Relaxed structures: Sc5S7

One point defect at a time was put into Sc5S7: S vacancy (site 2 of 4); S vacancy (site 4 of 4); Sc vacancy (site 1 of 3). The perfect cell has 36 atoms. Its lattice was held, and the atoms relaxed.

Sc5S7 (C2/m), relaxed in r2SCAN+D3(BJ):
{"group": "C2/m", "cell": {"a": 11.981, "b": 3.561, "c": 11.006, "beta": 104.28}, "sites": [["S", "2d", 0, 0.5, 0.5], ["S", "4i", 0.0396, 0, 0.7854], ["S", "4i", 0.1584, 0.5, 0.0511], ["S", "4i", 0.241, 0.5, 0.3539], ["Sc", "2a", 0, 0, 0], ["Sc", "4i", 0.1126, 0, 0.4225], ["Sc", "4i", 0.1997, 0.5, 0.8139]]}

A neutral S vacancy (site 2 of 4) in Sc5S7 (C2/m), 36-atom cell, relaxed in r2SCAN:
35
Lattice="-6.0268 -5.3711 0.0019 -6.0268 5.3711 0.0019 2.7238 0 -10.7282" pbc="T T T"
Sc -3.304 -1.785 -10.718
Sc -9.334 0 -10.699
Sc -3.304 1.785 -10.718
S -1.535 -3.609 -10.232
S -1.532 0 -10.195
S -1.535 3.609 -10.232
Sc -0.188 -1.8 -8.811
Sc -0.188 1.8 -8.811
Sc -6.23 0 -8.743
S -4.379 -1.798 -8.415
S 1.659 0 -8.426
S -4.379 1.798 -8.415
S -7.398 -1.796 -6.919
S -1.37 0 -6.932
S -7.398 1.796 -6.919
Sc -3.109 -1.796 -6.173
Sc -9.121 0 -6.188
Sc -3.109 1.796 -6.173
S -4.677 0 -5.346
S -4.63 -3.599 -5.237
S -4.63 3.599 -5.237
Sc -0.253 0 -4.625
Sc -6.25 -1.786 -4.515
Sc -6.25 1.786 -4.515
S -1.924 -1.771 -3.798
S -8.011 0 -3.759
S -1.924 1.771 -3.798
S -4.963 -1.823 -2.289
S -4.963 1.823 -2.289
Sc -9.105 -1.799 -1.991
Sc -3.116 0 -2.012
Sc -9.105 1.799 -1.991
S -7.769 -3.59 -0.579
S -7.769 3.59 -0.579
S -7.787 0 -0.543

A neutral S vacancy (site 2 of 4) in Sc5S7 (C2/m), 36-atom cell, relaxed in PBEsol:
35
Lattice="-5.9458 -5.3073 0.0023 -5.9458 5.3073 0.0023 2.6878 0 -10.6017" pbc="T T T"
Sc -3.269 -1.761 -10.591
Sc -3.269 1.761 -10.591
Sc 2.654 0 -10.531
S -1.504 -3.572 -10.13
S -1.502 0 -10.089
S -1.504 3.572 -10.13
Sc -0.211 -1.784 -8.693
Sc -0.211 1.784 -8.693
Sc -6.157 0 -8.623
S -4.315 -1.78 -8.307
S 1.627 0 -8.301
S -4.315 1.78 -8.307
S -7.282 -1.778 -6.864
S -1.336 0 -6.882
S -7.282 1.778 -6.864
Sc -3.053 -1.775 -6.095
Sc -8.975 0 -6.105
Sc -3.053 1.775 -6.095
S -4.61 0 -5.28
S -4.554 -3.558 -5.155
S -4.554 3.558 -5.155
Sc -0.263 0 -4.592
Sc -6.177 -1.765 -4.468
Sc -6.177 1.765 -4.468
S -1.901 -1.746 -3.729
S -7.909 0 -3.693
S -1.901 1.746 -3.729
S -4.905 -1.803 -2.267
S -4.905 1.803 -2.267
Sc -8.947 -1.818 -1.997
Sc -3.075 0 -2.002
Sc -8.947 1.818 -1.997
S -7.676 -3.553 -0.571
S -7.676 3.553 -0.571
S -7.706 0 -0.544

A neutral S vacancy (site 2 of 4) in Sc5S7 (C2/m), 36-atom cell, relaxed in r2SCAN+D3(BJ):
35
Lattice="-5.9905 -5.3408 0.0028 -5.9905 5.3408 0.0028 2.709 0 -10.6673" pbc="T T T"
Sc -3.295 -1.775 -10.655
Sc -3.295 1.775 -10.655
S -1.528 -3.586 -10.179
S -1.528 3.586 -10.179
S -1.53 0 -10.128
Sc -0.186 -1.787 -8.751
Sc -0.186 1.787 -8.751
Sc -6.196 0 -8.695
S -4.344 -1.787 -8.357
S 1.668 0 -8.394
S -4.344 1.787 -8.357
S -7.342 -1.788 -6.891
S -1.327 0 -6.875
S -7.342 1.788 -6.891
Sc -9.062 0 -6.163
Sc -3.073 -1.78 -6.134
Sc -3.073 1.78 -6.134
S -4.641 0 -5.313
S -4.581 -3.577 -5.183
S -4.581 3.577 -5.183
Sc -6.214 -1.775 -4.491
Sc -0.224 0 -4.54
Sc -6.214 1.775 -4.491
S -1.913 -1.762 -3.764
S -1.913 1.762 -3.764
S -7.957 0 -3.741
S -4.951 -1.804 -2.277
S -4.951 1.804 -2.277
Sc -9.083 -1.776 -2.009
Sc -3.105 0 -2.006
Sc -9.083 1.776 -2.009
S -7.738 -3.565 -0.578
S -7.738 3.565 -0.578
S -7.755 0 -0.547
Sc 0.002 0 -0.02

A neutral S vacancy (site 4 of 4) in Sc5S7 (C2/m), 36-atom cell, relaxed in r2SCAN:
35
Lattice="-6.0268 -5.3711 0.0019 -6.0268 5.3711 0.0019 2.7238 0 -10.7282" pbc="T T T"
Sc -3.17 -1.915 -10.691
Sc -3.17 1.915 -10.691
S -7.464 -1.729 -10.207
S -1.542 0 -10.174
S -7.464 1.729 -10.207
Sc -0.153 -1.793 -8.756
Sc -0.153 1.793 -8.756
Sc -6.276 0 -8.582
S -4.378 -1.751 -8.474
S -4.378 1.751 -8.474
S 1.682 0 -8.41
S -7.426 -1.798 -6.909
S -1.358 0 -6.918
S -7.426 1.798 -6.909
Sc -3.126 -1.775 -6.228
Sc -3.126 1.775 -6.228
Sc -9.139 0 -6.137
S -4.729 0 -5.438
S -4.66 -3.57 -5.32
S -4.66 3.57 -5.32
Sc -6.264 -1.79 -4.526
Sc -0.219 0 -4.526
Sc -6.264 1.79 -4.526
S -1.963 -1.775 -3.821
S -1.963 1.775 -3.821
S -7.945 0 -3.661
S -5.004 -1.723 -2.303
S -10.99 0 -2.294
S -5.004 1.723 -2.303
Sc -9.226 -1.884 -2.097
Sc -9.226 1.884 -2.097
Sc -3.074 0 -1.911
S -7.76 -3.531 -0.569
S -7.76 3.531 -0.569
Sc -0.016 0 -0.005

A neutral S vacancy (site 4 of 4) in Sc5S7 (C2/m), 36-atom cell, relaxed in PBEsol:
35
Lattice="-5.9458 -5.3073 0.0023 -5.9458 5.3073 0.0023 2.6878 0 -10.6017" pbc="T T T"
Sc -3.093 -1.925 -10.553
Sc 2.652 0 -10.589
Sc -3.093 1.925 -10.553
S -7.322 -1.684 -10.102
S -1.508 0 -10.055
S -7.322 1.684 -10.102
Sc -0.154 -1.771 -8.64
Sc -0.154 1.771 -8.64
S -4.307 -1.723 -8.377
Sc -6.2 0 -8.421
S -4.307 1.723 -8.377
S 1.675 0 -8.28
S -7.321 -1.798 -6.855
S -1.309 0 -6.854
S -7.321 1.798 -6.855
Sc -3.073 -1.745 -6.153
Sc -3.073 1.745 -6.153
Sc -8.986 0 -6.032
S -4.703 0 -5.43
S -4.561 -3.523 -5.192
S -4.561 3.523 -5.192
Sc -6.202 -1.77 -4.482
Sc -0.22 0 -4.477
Sc -6.202 1.77 -4.482
S -1.952 -1.737 -3.762
S -1.952 1.737 -3.762
S -7.837 0 -3.574
S -4.975 -1.658 -2.28
S -10.881 0 -2.261
S -4.975 1.658 -2.28
Sc -9.151 -1.883 -2.155
Sc -9.151 1.883 -2.155
Sc -3.01 0 -1.898
S -7.666 -3.475 -0.569
S -7.666 3.475 -0.569

A neutral S vacancy (site 4 of 4) in Sc5S7 (C2/m), 36-atom cell, relaxed in r2SCAN+D3(BJ):
35
Lattice="-5.9905 -5.3408 0.0028 -5.9905 5.3408 0.0028 2.709 0 -10.6673" pbc="T T T"
Sc -3.152 -1.9 -10.631
Sc -3.152 1.9 -10.631
S -7.413 -1.718 -10.15
S -7.413 1.718 -10.15
S -1.528 0 -10.116
Sc -0.152 -1.783 -8.693
Sc -0.152 1.783 -8.693
Sc -6.239 0 -8.527
S -4.344 -1.738 -8.424
S 1.682 0 -8.356
S -4.344 1.738 -8.424
S -7.377 -1.793 -6.878
S -1.343 0 -6.888
S -7.377 1.793 -6.878
Sc -3.103 -1.763 -6.191
Sc -3.103 1.763 -6.191
Sc -9.076 0 -6.097
S -4.705 0 -5.412
S -4.632 -3.55 -5.292
S -4.632 3.55 -5.292
Sc -6.231 -1.781 -4.501
Sc -0.219 0 -4.502
Sc -6.231 1.781 -4.501
S -1.956 -1.762 -3.794
S -1.956 1.762 -3.794
S -7.897 0 -3.625
S -4.979 -1.712 -2.294
S -10.931 0 -2.282
S -4.979 1.712 -2.294
Sc -9.168 -1.87 -2.082
Sc -9.168 1.87 -2.082
Sc -3.052 0 -1.909
S -7.716 -3.51 -0.565
S -7.716 3.51 -0.565
Sc -0.017 0 -0.004

A neutral Sc vacancy (site 1 of 3) in Sc5S7 (C2/m), 36-atom cell, relaxed in r2SCAN:
{"group": "C2/m", "cell": {"a": 12.054, "b": 10.742, "c": 11.069, "beta": 104.26}, "sites": [["S", "2d", 0, 0.5, 0.5], ["S", "4h", 0, 0.1685, 0.5], ["S", "4i", 0.0401, 0, 0.7913], ["S", "4i", 0.1556, 0.5, 0.0504], ["S", "4i", 0.2411, 0.5, 0.3589], ["S", "8j", 0.0402, 0.3364, 0.7856], ["S", "8j", 0.1595, 0.1692, 0.0553], ["S", "8j", 0.2396, 0.1661, 0.357], ["Sc", "4g", 0, 0.3231, 0], ["Sc", "4i", 0.1059, 0, 0.4097], ["Sc", "4i", 0.2062, 0.5, 0.8263], ["Sc", "8j", 0.1162, 0.3345, 0.4201], ["Sc", "8j", 0.1924, 0.1652, 0.827]]}

A neutral Sc vacancy (site 1 of 3) in Sc5S7 (C2/m), 36-atom cell, relaxed in PBEsol:
{"group": "C2/m", "cell": {"a": 11.892, "b": 10.615, "c": 10.937, "beta": 104.25}, "sites": [["S", "2d", 0, 0.5, 0.5], ["S", "4h", 0, 0.1682, 0.5], ["S", "4i", 0.0393, 0, 0.7947], ["S", "4i", 0.1564, 0.5, 0.0508], ["S", "4i", 0.2434, 0.5, 0.3577], ["S", "8j", 0.0392, 0.3368, 0.7846], ["S", "8j", 0.1598, 0.1685, 0.0539], ["S", "8j", 0.2405, 0.1664, 0.3546], ["Sc", "4g", 0, 0.3236, 0], ["Sc", "4i", 0.1049, 0, 0.407], ["Sc", "4i", 0.2067, 0.5, 0.8246], ["Sc", "8j", 0.1165, 0.3346, 0.4196], ["Sc", "8j", 0.1939, 0.1657, 0.8227]]}

A neutral Sc vacancy (site 1 of 3) in Sc5S7 (C2/m), 36-atom cell, relaxed in r2SCAN+D3(BJ):
{"group": "C2/m", "cell": {"a": 11.981, "b": 10.682, "c": 11.006, "beta": 104.28}, "sites": [["S", "2d", 0, 0.5, 0.5], ["S", "4h", 0, 0.1684, 0.5], ["S", "4i", 0.039, 0, 0.793], ["S", "4i", 0.1557, 0.5, 0.0506], ["S", "4i", 0.2423, 0.5, 0.3583], ["S", "8j", 0.0396, 0.3366, 0.7851], ["S", "8j", 0.1593, 0.1688, 0.0551], ["S", "8j", 0.2402, 0.1662, 0.3562], ["Sc", "4g", 0, 0.3232, 0], ["Sc", "4i", 0.1056, 0, 0.4087], ["Sc", "4i", 0.2064, 0.5, 0.8252], ["Sc", "8j", 0.1163, 0.3345, 0.4198], ["Sc", "8j", 0.1927, 0.1652, 0.8255]]}
